Relaxed structures: P-4m2 AlInP2(001) [zincblende (100)] on P4/nmm LaOCl(001)

2 cells of AlInP2(001) on 2 of LaOCl(001), with [110] along [110]; the film is strained by +2.5% and +2.5% in the plane and −2.8% along its normal. The learned potential PET-MAD placed the film on the substrate, for up to three pairs of terminations. DFT then relaxed up to 6 Å on each side of the interface, with the rest of the substrate held and the rest of the film rigid, and the same atoms of each slab alone.

The interface (8 Al, 12 Cl, 8 In, 12 La, 12 O and 16 P atoms), relaxed in r2SCAN+rVV10:
68
Lattice="4.0991 4.0991 0 -4.0991 4.0991 0 0 0 56" pbc="T T F"
Cl -2.051 4.102 7.598
Cl 2.048 4.102 7.598
La 0.003 2.049 9.011
La 0.003 6.148 9.011
O -2.045 2.05 10.222
O -4.094 4.1 10.226
O 0.005 4.1 10.226
O -2.045 6.149 10.222
La -2.047 4.101 11.433
La 2.052 4.101 11.433
Cl 0 2.05 12.786
Cl 0 6.149 12.786
Cl -2.05 4.099 14.588
Cl 2.05 4.099 14.588
La 0 2.05 15.919
La 0 6.149 15.919
O 0 0 17.132
O -2.05 2.05 17.132
O 2.05 2.05 17.132
O 0 4.099 17.132
La -2.05 4.099 18.344
La 2.05 4.099 18.344
Cl 0 2.05 19.675
Cl 0 6.149 19.675
Cl -2.05 4.099 21.477
Cl 2.05 4.099 21.477
La 0.011 2.048 22.823
La -0.004 6.147 22.822
O -4.095 4.098 24.035
O 0.006 4.099 24.035
O -2.045 6.146 24.017
O -2.044 2.049 24.054
La -2.045 4.09 25.25
La 2.054 4.111 25.25
Cl 0.09 2.051 26.545
Cl -0.083 6.149 26.545
In 2.051 2.053 28.59
P -2.046 3.784 28.877
P 2.053 4.421 28.877
Al -4.097 4.1 30.181
Al 0.001 4.099 30.18
P 0.036 2.05 31.456
P -0.029 6.148 31.455
In -2.046 2.049 32.938
In -2.045 6.148 32.985
P -2.045 4.099 34.473
P 2.054 4.099 34.473
Al -4.095 4.101 35.729
Al 0.004 4.101 35.729
P 0.002 2.05 36.984
P 0.002 6.149 36.984
In -2.049 2.05 38.494
In 2.051 2.05 38.494
P -2.045 4.099 40.003
P 2.054 4.099 40.003
Al -4.095 4.101 41.259
Al 0.004 4.101 41.259
P 0.002 2.05 42.514
P 0.002 6.149 42.514
In -2.049 2.05 44.024
In 2.051 2.05 44.024
P -2.042 4.085 45.528
P 2.057 4.114 45.528
Al -4.09 4.105 46.81
Al 0.005 4.104 46.809
P 0.318 2.055 48.139
P -0.303 6.155 48.132
In -2.041 2.04 48.402

The strained slab of P-4m2 AlInP2(001) [zincblende (100)] alone (8 Al, 8 In and 16 P atoms), relaxed in r2SCAN+rVV10:
32
Lattice="4.0991 4.0991 0 -4.0991 4.0991 0 0 0 33.6" pbc="T T F"
In -2.047 6.15 6.847
P -2.047 3.79 7.153
P 2.052 4.411 7.153
Al -4.096 4.1 8.476
Al 0.002 4.101 8.476
P 0.014 2.051 9.754
P -0.009 6.15 9.754
In -2.047 2.049 11.257
In -2.047 6.148 11.272
P -2.045 4.099 12.776
P 2.054 4.099 12.776
Al -4.095 4.101 14.032
Al 0.004 4.101 14.032
P 0.002 2.05 15.287
P 0.002 6.149 15.287
In -2.049 2.05 16.797
In 2.051 2.05 16.797
P -2.045 4.099 18.306
P 2.054 4.099 18.306
Al -4.095 4.101 19.561
Al 0.004 4.101 19.561
P 0.002 2.05 20.817
P 0.002 6.149 20.817
In -2.049 2.05 22.326
In 2.051 2.05 22.326
P -2.042 4.085 23.831
P 2.057 4.114 23.831
Al -4.09 4.105 25.113
Al 0.005 4.104 25.112
P 0.318 2.055 26.442
P -0.303 6.155 26.435
In -2.041 2.04 26.705
